Relaxed structures from a DFT study of these cases:
- the reaction O-H* + Ru(EtCp)2 → O-Ru(EtCp)* + EtCpH (Ru(EtCp)2 = bis(ethylcyclopentadienyl)ruthenium) at a full inhibitor layer of butanethiol (bound by BuSH + OH* → C4H9S* + H2O; 3.3 per nm²), less one molecule per cell, on amorphous HfO2 with 6.7 OH per nm²
- bis(ethylcyclopentadienyl)ruthenium adsorbed on a full inhibitor layer of butanethiol (bound by BuSH + OH* → C4H9S* + H2O; 3.3 per nm²), less one molecule per cell, on amorphous HfO2 with 6.7 OH per nm²
- the reaction [C4H9S]* + Ru(EtCp)2 → EtCp* + [C4H9S]Ru(EtCp) (Ru(EtCp)2 = bis(ethylcyclopentadienyl)ruthenium) at a full inhibitor layer of butanethiol (bound by BuSH + OH* → C4H9S* + H2O; 3.3 per nm²), less one molecule per cell, on amorphous HfO2 with 6.7 OH per nm²
- the reaction O-H* + Ru(EtCp)2 → O-Ru(EtCp)* + EtCpH (Ru(EtCp)2 = bis(ethylcyclopentadienyl)ruthenium) at a full inhibitor layer of butanethiol (bound by BuSH + OH* → C4H9S* + H2O; 3.3 per nm²) on amorphous HfO2 with 6.7 OH per nm²
- bis(ethylcyclopentadienyl)ruthenium adsorbed on a full inhibitor layer of butanethiol (bound by BuSH + OH* → C4H9S* + H2O; 3.3 per nm²) on amorphous HfO2 with 6.7 OH per nm²

They can include metastable forms and reference structures, such as a clean host or a free molecule. Learned potentials proposed many of the starting structures, and made any amorphous part.

A slab (C26H56Hf28O60RuS3), relaxed in r2SCAN+rVV10 with the first 49 atoms held:
174
Lattice="11.0452 0 0 -0.3012 10.8186 0 0 0 32.5" pbc="T T F"
H 3.936 6.808 6
O 4.147 7.473 6.655
H 0.503 1.544 7.021
H 2.618 3.776 7.005
O 1.034 0.885 7.479
O 1.971 3.436 7.627
H 6.892 8.544 7.691
O 1.544 9.102 7.869
O 9.528 8.735 8.066
Hf 3.057 7.979 8.209
H 4.377 10.627 8.22
O 2.018 6.307 8.3
O 4.565 9.685 8.312
O 6.901 8.257 8.61
Hf -0.088 9.996 8.559
O 10.165 4.413 8.75
Hf 2.333 1.742 8.914
O 4.261 1.958 8.916
Hf 1.026 4.792 8.981
H 6.879 6.044 8.958
O 9.872 0.572 9.287
O 6.962 5.309 9.578
O 7.571 2.533 9.751
Hf 8.725 8.243 9.782
O 1.72 0.124 9.932
Hf 5.617 9.168 10.042
O 1.548 3.061 10.13
Hf 8.717 4.309 10.109
O 3.958 7.954 10.117
Hf 5.618 2.347 10.356
O 9.403 6.454 10.389
O 10.53 9.066 10.431
O 5.564 0.263 10.567
Hf 8.797 1.012 10.78
O 7.66 9.826 10.836
O 0.983 5.385 10.872
O 5.046 4.194 10.951
O 6.887 7.56 10.973
O 9.74 2.813 11.216
Hf 6.206 5.764 11.69
O 1.466 8.172 11.661
Hf 0.733 10.249 11.7
Hf -0.152 6.857 11.828
Hf 0.517 3.438 11.92
O 7.726 4.499 11.956
O 4.279 2.079 12.061
O 6.846 1.814 12.203
Hf 3.387 7.977 12.179
O 5.192 9.052 12.168
O 9.982 0.187 12.255
O 1.019 1.495 12.365
O 4.193 6.156 12.354
O 10.265 5.039 12.591
O 2.809 10.185 12.602
Hf 5.129 0.313 12.688
Hf 7.372 8.703 12.741
Hf 4.048 3.981 12.813
O 9.395 8.124 12.8
O 2.051 4.098 13.126
O 6.811 6.859 13.407
O 6.675 10.442 13.519
Hf 7.41 3.17 13.578
O 5.803 4.363 13.618
O 0.449 9.913 13.723
O 0.37 6.854 13.918
Hf 10.79 1.069 13.992
O -0.041 3.154 14.19
O 8.857 1.776 14.287
O 3.043 8.09 14.291
O 3.801 2.747 14.532
Hf 10.257 5.144 14.567
O 4.441 0.125 14.665
Hf 10.148 8.583 14.74
O 8.262 4.732 14.844
Hf 2.239 10.069 14.766
O 7.873 8.685 14.933
O 6.48 1.869 14.995
Hf 1.917 3.349 15.043
Hf 7.909 0.214 15.143
O 1.556 1.222 15.111
O 3.305 5.224 15.147
H 4.817 7.184 15.063
Hf 7.452 6.627 15.293
O 9.594 10.508 15.346
Hf 1.926 6.801 15.467
O 9.494 6.821 15.628
O 0.813 4.991 15.78
O 5.367 6.82 15.78
O 0.928 8.608 15.825
Hf 4.702 1.741 15.953
H 6.462 3.605 16.686
O 5.515 3.518 16.833
O 3.066 3.214 16.909
Hf 4.322 5.3 16.9
O 2.79 6.629 17.277
S 3.086 10.67 17.288
S 6.918 0.554 17.431
H 10.784 6.402 17.461
H 0.208 10.01 17.519
H 1.579 1.381 17.626
H 8.016 3.867 17.705
H 2.782 3.124 17.825
S 6.902 6.039 17.776
H 0.671 3.878 17.868
H 7.735 9.366 18.124
C 1.98 0.558 18.22
H 5.989 9.21 18.295
C 7.947 4.691 18.422
C 0.017 5.959 18.404
H 8.949 5.101 18.53
C 6.834 9.879 18.47
C 0.55 10.395 18.479
C 0.511 4.629 18.621
H 10.519 1.212 18.737
O 3.807 5.003 18.942
H 0.914 9.53 19.047
H 9.538 10.464 19.078
C 10.74 0.249 19.215
H 2.389 0.954 19.154
H 2.995 8.609 19.16
Ru 1.931 6.128 19.266
H 5.263 7.023 19.542
H 6.437 3.77 19.639
H 4.443 4.957 19.66
C -0.127 6.606 19.664
H 8.465 2.326 19.769
C 7.435 4.208 19.764
H 10.5 7.589 19.817
C 3.225 7.841 19.888
C 6.96 10.255 19.941
H 7.835 0.362 20.033
C 0.724 4.491 20.024
C 4.653 7.555 20.277
H 5.963 10.485 20.337
C 8.359 3.194 20.427
H 7.33 5.08 20.417
H 5.15 8.523 20.417
H 1.113 3.614 20.525
H 9.358 3.63 20.526
H 7.254 8.189 20.52
H 8.703 9.156 20.543
C 10.995 0.452 20.703
C 0.28 5.67 20.687
C 7.636 9.179 20.789
H 0.833 1.069 20.883
C 2.421 7.495 20.982
H 10.149 0.937 21.194
H 1.474 7.963 21.217
H -0.181 10.311 21.202
C 4.551 6.872 21.615
H 6.855 2.301 21.714
C 7.839 2.77 21.794
H 5.957 5.309 21.877
H 9.091 6.601 21.98
C 3.264 6.885 22.011
C 0.055 5.799 22.166
H 6.592 6.894 22.198
H 10.322 7.833 22.238
H 8.507 2.057 22.282
C 5.706 6.269 22.343
C 7.455 9.443 22.277
H 7.742 3.634 22.458
H 10.798 4.815 22.539
C 10.021 6.819 22.512
H 7.819 10.439 22.54
H 6.397 9.397 22.554
H 0.976 6.046 22.693
H 7.993 8.719 22.892
H 2.905 6.502 22.956
H 9.812 6.814 23.583
C 5.47 6.043 23.83
H 4.652 5.34 24
H 6.362 5.63 24.304
H 5.217 6.978 24.333

A slab (C19H46Hf28O60RuS3), relaxed in r2SCAN+rVV10 with the first 49 atoms held:
157
Lattice="11.0452 0 0 -0.3012 10.8186 0 0 0 32.5" pbc="T T F"
H 3.936 6.808 6
O 4.147 7.473 6.655
H 0.503 1.544 7.021
H 2.618 3.776 7.005
O 1.034 0.885 7.479
O 1.971 3.436 7.627
H 6.892 8.544 7.691
O 1.544 9.102 7.869
O 9.528 8.735 8.066
Hf 3.057 7.979 8.209
H 4.377 10.627 8.22
O 2.018 6.307 8.3
O 4.565 9.685 8.312
O 6.901 8.257 8.61
Hf -0.088 9.996 8.559
O 10.165 4.413 8.75
Hf 2.333 1.742 8.914
O 4.261 1.958 8.916
Hf 1.026 4.792 8.981
H 6.879 6.044 8.958
O 9.872 0.572 9.287
O 6.962 5.309 9.578
O 7.571 2.533 9.751
Hf 8.725 8.243 9.782
O 1.72 0.124 9.932
Hf 5.617 9.168 10.042
O 1.548 3.061 10.13
Hf 8.717 4.309 10.109
O 3.958 7.954 10.117
Hf 5.618 2.347 10.356
O 9.403 6.454 10.389
O 10.53 9.066 10.431
O 5.564 0.263 10.567
Hf 8.797 1.012 10.78
O 7.66 9.826 10.836
O 0.983 5.385 10.872
O 5.046 4.194 10.951
O 6.887 7.56 10.973
O 9.74 2.813 11.216
Hf 6.206 5.764 11.69
O 1.466 8.172 11.661
Hf 0.733 10.249 11.7
Hf -0.152 6.857 11.828
Hf 0.517 3.438 11.92
O 7.726 4.499 11.956
O 4.279 2.079 12.061
O 6.846 1.814 12.203
Hf 3.387 7.977 12.179
O 5.192 9.052 12.168
O 9.972 0.182 12.258
O 1.009 1.491 12.357
O 4.199 6.16 12.36
O 10.271 5.04 12.601
O 2.808 10.184 12.599
Hf 5.127 0.316 12.687
Hf 7.383 8.706 12.736
Hf 4.047 3.981 12.818
O 9.405 8.124 12.804
O 2.05 4.092 13.124
O 6.845 6.856 13.395
O 6.674 10.441 13.52
Hf 7.409 3.172 13.58
O 5.804 4.374 13.627
O 0.443 9.905 13.723
O 0.382 6.849 13.926
Hf 10.78 1.068 13.987
O -0.039 3.151 14.201
O 8.851 1.781 14.294
O 3.033 8.081 14.291
O 3.806 2.749 14.529
Hf 10.273 5.14 14.582
O 4.436 0.124 14.663
Hf 10.146 8.594 14.749
O 8.277 4.73 14.846
Hf 2.236 10.069 14.766
O 7.885 8.689 14.926
O 6.475 1.88 14.996
Hf 1.92 3.336 15.048
H 4.834 7.255 14.981
Hf 7.889 0.22 15.144
O 1.557 1.209 15.08
O 3.305 5.228 15.123
Hf 7.482 6.632 15.282
O 9.585 10.518 15.348
Hf 1.911 6.807 15.473
O 9.51 6.825 15.635
O 5.388 6.89 15.695
O 0.819 4.986 15.82
O 0.928 8.613 15.842
Hf 4.682 1.721 15.966
H 6.455 3.587 16.642
O 5.509 3.528 16.821
Hf 4.42 5.358 16.791
O 3.036 3.101 16.89
O 2.899 6.676 17.25
H 1.181 0.866 17.344
S 3.037 10.648 17.288
S 6.774 0.471 17.404
H 2.624 2.988 17.752
S 6.836 6.144 17.762
H 5.511 9.125 17.837
H 10.463 6.491 17.896
H 9.858 10.531 18.022
C 1.806 0.407 18.114
H 0.068 3.886 18.212
H 8.645 4.611 18.214
H 0.85 9.193 18.171
H 7.243 9.163 18.2
C 6.303 9.708 18.311
H 7.076 3.93 18.653
C 7.693 4.83 18.701
H 2.089 1.175 18.841
O 3.964 5.084 18.843
C -0.077 6.061 18.751
C 0.76 10.083 18.798
C 0.271 4.675 18.924
Ru 2.018 5.795 18.928
C 10.322 10.402 19.006
H 10.78 1.719 19.391
H 4.257 4.344 19.377
H 9.831 9.535 19.466
H 1.247 9.857 19.754
C 5.993 9.953 19.776
C 10.361 0.821 19.855
C 0.406 6.757 19.893
H 5.045 10.497 19.855
H 9.29 0.996 19.976
H 0.352 7.823 20.043
C 7.909 5.244 20.147
H 5.131 8.014 20.131
C 0.911 4.52 20.204
H 8.593 6.098 20.18
H 6.766 10.599 20.209
H 6.849 8.096 20.433
H 9.343 3.679 20.488
H 1.272 3.594 20.63
H 6.959 5.587 20.57
C 5.913 8.65 20.562
C 1.027 5.812 20.799
H 10.804 0.725 20.85
C 8.471 4.105 20.992
H 7.731 3.3 21.058
H 3.036 7.61 21.398
C 5.653 8.887 22.043
C 1.64 6.124 22.125
H 1.551 8.295 22.06
C 2.289 7.502 22.187
H 4.723 9.441 22.195
H 9.623 5.352 22.326
C 8.865 4.568 22.386
H 2.378 5.351 22.358
H 6.461 9.47 22.492
H 5.572 7.947 22.593
H 8.006 4.979 22.923
H 0.867 6.049 22.901
H 9.274 3.75 22.983
H 2.782 7.658 23.147
